Relaxed structures from a DFT study of As on Si's site in NiSi (Pnma)

They can include metastable forms and reference structures, such as a clean host or a free molecule. Learned potentials proposed many of the starting structures, and made any amorphous part.

A periodic cell (AsNi48Si47), relaxed in PBEsol:
96
Lattice="0 0 -11.022 0 -10.0772 -5.511 -10.1986 0 -5.511" pbc="T T T"
Ni -10.151 -9.232 -21.014
Si -9.289 -9.235 -18.811
Si -9.287 -5.88 -18.814
Ni -7.698 -7.558 -18.262
Ni -5.15 -7.551 -17.568
Si -6.738 -9.237 -17.019
Si -6.741 -5.878 -17.017
Si -8.563 -7.564 -16.065
Si -3.466 -7.555 -16.052
Si -8.562 -4.206 -16.053
Si -8.562 -0.834 -16.054
Ni -10.151 -9.232 -15.506
Ni -5.052 -9.236 -15.505
Ni -10.15 -5.885 -15.504
Ni -5.052 -5.872 -15.504
Ni -10.144 -2.519 -15.498
Ni -7.6 -9.235 -14.814
Ni -2.502 -9.235 -14.81
Ni -7.611 -5.896 -14.815
Ni -2.504 -5.874 -14.812
Ni -7.603 -2.519 -14.812
Si -6.009 -7.559 -14.262
Si -0.916 -7.555 -14.259
Si -6.053 -4.222 -14.283
Si -6.052 -0.817 -14.283
Si -9.287 -9.236 -13.302
Si -4.19 -9.239 -13.303
Si -9.289 -5.881 -13.3
Si -4.194 -5.888 -13.3
Si -9.293 -2.52 -13.298
As -4.172 -2.521 -13.304
Ni -7.698 -7.559 -12.751
Ni -2.6 -7.558 -12.746
Ni -7.702 -4.193 -12.744
Ni -2.578 -4.227 -12.737
Ni -7.702 -0.846 -12.744
Ni -2.578 -0.812 -12.737
Ni -5.15 -7.566 -12.057
Ni -0.053 -7.557 -12.059
Ni -0.046 -4.2 -12.056
Ni -5.165 -4.217 -12.043
Ni -5.165 -0.823 -12.043
Si -6.74 -9.238 -11.506
Si -1.64 -9.236 -11.504
Si -6.738 -5.88 -11.507
Si -1.637 -5.888 -11.496
Si -6.758 -2.52 -11.48
Si -1.628 -2.52 -11.492
Si -8.563 -7.553 -10.553
Si -3.466 -7.562 -10.541
Si -8.566 -4.203 -10.538
Si -3.462 -4.201 -10.534
Si -8.566 -0.836 -10.538
Si -3.462 -0.838 -10.533
Ni -5.052 -9.245 -9.993
Ni -10.151 -5.885 -9.996
Ni -5.052 -5.88 -9.994
Ni -10.149 -2.52 -9.995
Ni -5.057 -2.52 -9.986
Ni -7.611 -9.221 -9.303
Ni -2.504 -9.242 -9.3
Ni -7.6 -5.882 -9.303
Ni -2.502 -5.881 -9.299
Ni -7.606 -2.52 -9.294
Ni -2.499 -2.52 -9.297
Si -6.01 -7.558 -8.751
Si -0.909 -4.202 -8.752
Si -0.909 -0.837 -8.752
Si -0.916 -7.562 -8.748
Si -6.015 -4.201 -8.748
Si -6.015 -0.838 -8.748
Si -4.194 -9.228 -7.788
Si -4.19 -5.877 -7.792
Si -9.293 -2.519 -7.789
Si -4.19 -2.52 -7.79
Ni -2.6 -7.558 -7.235
Ni -7.702 -4.2 -7.236
Ni -2.597 -4.204 -7.245
Ni -7.702 -0.839 -7.236
Ni -2.597 -0.836 -7.244
Ni -0.052 -7.559 -6.548
Ni -5.152 -4.2 -6.549
Ni -0.047 -4.204 -6.547
Ni -5.151 -0.839 -6.549
Ni -0.047 -0.835 -6.546
Si -1.637 -9.228 -5.985
Si -1.64 -5.88 -5.993
Si -6.746 -2.519 -5.999
Si -1.628 -2.52 -6.014
Si -3.455 -4.204 -5.057
Si -3.455 -0.835 -5.057
Ni -5.067 -2.52 -4.498
Ni -2.48 -2.52 -3.826
Si -0.902 -4.206 -3.242
Si -0.902 -0.833 -3.242
Ni -0.046 -0.839 -1.034
